Relaxed structures from a DFT study of these cases:
- the reaction Ru(tmm)(CO)3 → Ru(tmm)(CO)2* + CO (Ru(tmm)(CO)3 = tricarbonyl(trimethylenemethane)ruthenium) on Cu2O(100) with 5.6 bridging OH per nm² (a model of copper's native oxide)
- the reaction Ru(tmm)(CO)3 → C7H5O3Ru* + H* (by C-H scission; Ru(tmm)(CO)3 = tricarbonyl(trimethylenemethane)ruthenium) on Cu2O(100) with 5.6 bridging OH per nm² (a model of copper's native oxide)
- the reaction O-H* + Ru(tmm)(CO)3 → O-Ru(CO)3(tmm·H)* (Ru(tmm)(CO)3 = tricarbonyl(trimethylenemethane)ruthenium) on Cu2O(100) with 5.6 bridging OH per nm² (a model of copper's native oxide)
- tricarbonyl(trimethylenemethane)ruthenium adsorbed on Cu2O(100) with 5.6 bridging OH per nm² (a model of copper's native oxide)

They can include metastable forms and reference structures, such as a clean host or a free molecule. Learned potentials proposed many of the starting structures, and made any amorphous part.

A slab (C7Cu64H22O43Ru), relaxed in r2SCAN+rVV10 with the first 56 atoms held:
137
Lattice="11.9648 0 0 0 11.9648 0 0 0 30" pbc="T T F"
H 2.984 0.804 6.008
H 8.967 0.816 6.012
H 5.975 3.802 6.002
H 11.955 3.81 6.005
H 2.991 6.791 6.003
H 8.97 6.787 6
H -0.001 9.783 6.015
H 5.982 9.79 6.003
O 5.976 2.989 6.521
O 11.957 2.994 6.521
O 2.989 5.976 6.522
O 8.971 5.975 6.521
O 5.98 8.975 6.521
O 11.962 8.967 6.53
O 2.984 11.954 6.526
O 8.966 11.963 6.525
Cu 1.565 0.014 7.71
Cu 4.402 0.014 7.711
Cu 7.549 0.019 7.712
Cu 10.384 0.017 7.71
Cu 1.411 3.013 7.706
Cu 4.558 3.011 7.706
Cu 7.394 3.013 7.707
Cu 10.54 3.014 7.707
Cu 1.57 6.001 7.706
Cu 4.406 5.999 7.708
Cu 7.552 5.999 7.706
Cu 10.388 6.001 7.708
Cu 1.416 8.988 7.714
Cu 4.563 8.997 7.706
Cu 7.397 8.995 7.708
Cu 10.542 8.988 7.713
O 5.975 0.001 8.656
O 2.984 2.988 8.651
O 8.967 2.99 8.653
O 5.98 5.982 8.652
O 11.962 5.983 8.652
O 2.992 8.972 8.655
O 8.968 8.971 8.656
O 11.957 11.963 8.655
Cu 2.983 1.487 9.714
Cu 5.978 1.505 9.71
Cu 8.969 1.488 9.714
Cu 11.958 1.503 9.708
Cu 2.985 4.491 9.708
Cu 5.98 4.481 9.716
Cu 8.97 4.493 9.71
Cu 11.96 4.482 9.714
Cu 2.989 7.469 9.715
Cu 5.978 7.486 9.708
Cu 8.969 7.469 9.718
Cu 11.961 7.485 9.71
Cu 2.986 10.476 9.71
Cu 5.977 10.464 9.717
Cu 8.969 10.476 9.71
Cu 11.958 10.46 9.715
O 3.024 0 10.787
O 9.011 0 10.784
O 6.042 2.99 10.789
O 11.953 2.987 10.78
O 2.876 5.979 10.793
O 8.991 5.977 10.799
O 5.953 8.971 10.791
O 11.956 8.967 10.794
Cu 4.544 0.008 11.83
Cu 1.502 3.013 11.819
Cu 4.53 3.028 11.828
Cu 4.392 5.987 11.833
Cu 7.455 5.982 11.818
Cu 7.534 2.988 11.869
Cu 10.5 3.004 11.898
Cu 1.408 5.999 11.921
Cu 10.436 5.983 11.944
Cu 10.469 8.945 11.875
Cu 1.475 8.963 11.877
Cu 4.448 8.957 11.853
Cu 7.453 8.976 11.855
Cu 1.542 11.887 11.87
Cu 10.506 11.909 11.85
Cu 7.54 11.96 11.874
O 6.038 0.006 12.918
O 3.014 3.075 12.861
O 5.924 5.976 12.851
O 2.965 8.97 12.945
O 8.954 8.957 12.916
O 0.034 11.808 12.914
O 9.014 3.012 12.971
O 11.904 5.97 13.05
Cu 0.177 1.409 13.84
Cu 3.157 1.499 13.784
Cu 6.029 1.599 13.837
Cu 0.159 4.297 13.816
Cu 5.966 4.416 13.829
Cu 8.78 7.376 13.835
Cu 5.871 7.538 13.824
Cu 5.921 10.375 13.827
Cu 9.092 10.54 13.847
Cu 3.16 10.588 13.803
Cu 9.065 1.419 13.881
Cu 2.969 4.616 13.866
Cu 8.775 4.585 13.887
Cu 2.942 7.405 13.91
Cu 11.956 7.528 14.041
Cu 11.912 10.299 13.972
O 3.31 0.081 14.947
O 0.262 2.844 14.974
O 5.984 3.012 15.039
O 5.765 8.955 15.004
O 9.116 11.953 15.049
O 2.924 5.989 15.111
O 8.564 6 15.067
O 0.127 8.947 15.151
H 4.195 0.092 15.337
H 1.11 2.859 15.436
H 7.639 6.015 15.351
H 6.812 3.017 15.535
H 9.972 11.962 15.497
H 3.754 5.984 15.604
H 6.522 8.965 15.603
H 2.426 9.578 16.145
O 11.228 5.344 16.19
C 11.217 6.485 16.275
H 1.392 11.014 16.262
C 9.397 8.816 16.542
O 8.278 9.074 16.595
C 1.91 10.246 16.834
Ru 11.193 8.302 16.951
H 2.663 10.751 17.449
H 2.055 7.664 17.48
C 1.006 9.511 17.759
H 11.585 11.138 17.839
C 1.236 8.139 18.01
C 11.785 10.135 18.201
C 10.493 7.651 18.551
H 0.984 7.697 18.966
H 11.357 9.907 19.169
O 10.047 7.242 19.526

A slab (C7Cu64H22O43Ru), relaxed in r2SCAN+rVV10 with the first 56 atoms held:
137
Lattice="11.9648 0 0 0 11.9648 0 0 0 30" pbc="T T F"
H 2.984 0.804 6.008
H 8.967 0.816 6.012
H 5.975 3.802 6.002
H 11.955 3.81 6.005
H 2.991 6.791 6.003
H 8.97 6.787 6
H -0.001 9.783 6.015
H 5.982 9.79 6.003
O 5.976 2.989 6.521
O 11.957 2.994 6.521
O 2.989 5.976 6.522
O 8.971 5.975 6.521
O 5.98 8.975 6.521
O 11.962 8.967 6.53
O 2.984 11.954 6.526
O 8.966 11.963 6.525
Cu 1.565 0.014 7.71
Cu 4.402 0.014 7.711
Cu 7.549 0.019 7.712
Cu 10.384 0.017 7.71
Cu 1.411 3.013 7.706
Cu 4.558 3.011 7.706
Cu 7.394 3.013 7.707
Cu 10.54 3.014 7.707
Cu 1.57 6.001 7.706
Cu 4.406 5.999 7.708
Cu 7.552 5.999 7.706
Cu 10.388 6.001 7.708
Cu 1.416 8.988 7.714
Cu 4.563 8.997 7.706
Cu 7.397 8.995 7.708
Cu 10.542 8.988 7.713
O 5.975 0.001 8.656
O 2.984 2.988 8.651
O 8.967 2.99 8.653
O 5.98 5.982 8.652
O 11.962 5.983 8.652
O 2.992 8.972 8.655
O 8.968 8.971 8.656
O 11.957 11.963 8.655
Cu 2.983 1.487 9.714
Cu 5.978 1.505 9.71
Cu 8.969 1.488 9.714
Cu 11.958 1.503 9.708
Cu 2.985 4.491 9.708
Cu 5.98 4.481 9.716
Cu 8.97 4.493 9.71
Cu 11.96 4.482 9.714
Cu 2.989 7.469 9.715
Cu 5.978 7.486 9.708
Cu 8.969 7.469 9.718
Cu 11.961 7.485 9.71
Cu 2.986 10.476 9.71
Cu 5.977 10.464 9.718
Cu 8.969 10.476 9.71
Cu 11.958 10.46 9.715
O 0 2.99 10.787
O 5.997 2.99 10.788
O 2.981 5.976 10.789
O 8.964 5.978 10.794
O 5.986 8.97 10.79
O 11.921 8.97 10.792
O 2.986 11.963 10.793
O 8.984 11.962 10.79
Cu 1.458 8.989 11.85
Cu 4.475 8.984 11.838
Cu 1.497 0.003 11.874
Cu 10.47 0 11.875
Cu 1.493 2.971 11.857
Cu 4.511 2.97 11.866
Cu 7.492 2.986 11.859
Cu 10.481 2.993 11.869
Cu 1.481 5.979 11.853
Cu 4.479 5.974 11.857
Cu 7.474 5.988 11.871
Cu 10.451 5.985 11.874
Cu 7.454 8.965 11.896
Cu 10.442 8.965 11.887
Cu 7.498 11.94 11.869
Cu 4.487 11.951 11.858
O 0.002 0.013 12.945
O 3.002 2.945 12.909
O 8.985 2.99 12.931
O 5.973 5.986 12.931
O 11.956 5.99 12.931
O 2.969 9.01 12.895
O 5.993 11.924 12.92
O 8.949 8.963 12.962
Cu 6.042 4.378 13.824
Cu 2.948 4.526 13.832
Cu 2.947 7.405 13.793
Cu 5.855 7.579 13.849
Cu 2.99 1.395 13.886
Cu 9.005 1.416 13.877
Cu 6.036 1.534 13.859
Cu 0.004 1.583 13.898
Cu 11.959 4.421 13.885
Cu 8.961 4.561 13.882
Cu 8.943 7.392 13.906
Cu 0.032 7.561 13.882
Cu 0.026 10.401 13.887
Cu 5.882 10.368 13.889
Cu 8.99 10.538 13.898
Cu 2.978 10.574 13.865
O 6.066 2.963 15.032
O 2.851 5.975 14.961
O 8.971 0.004 15.065
O 11.898 3.007 15.072
O 8.882 5.967 15.079
O 0.023 8.979 15.066
O 5.754 8.962 15.088
O 2.946 11.961 15.092
H 4.856 8.982 15.447
H 6.919 2.961 15.486
H 3.759 0.001 15.613
H 9.776 0 15.598
H 3.594 5.975 15.583
H 9.67 5.97 15.637
H 0.838 8.988 15.584
H 0.7 3.029 15.658
H 5.837 6.491 16.211
H 5.414 4.731 16.561
O 2.799 8.779 16.843
C 5.538 5.741 16.939
C 3.204 7.866 17.414
O 1.841 4.3 17.582
C 2.604 5.097 17.881
H 6.231 8.053 18.037
C 5.955 5.921 18.295
Ru 3.928 6.396 18.378
C 5.963 7.277 18.745
H 5.302 3.942 18.886
C 5.439 4.963 19.219
H 6.166 7.482 19.788
C 3.16 6.874 20.065
H 5.624 5.102 20.276
O 2.734 7.152 21.088
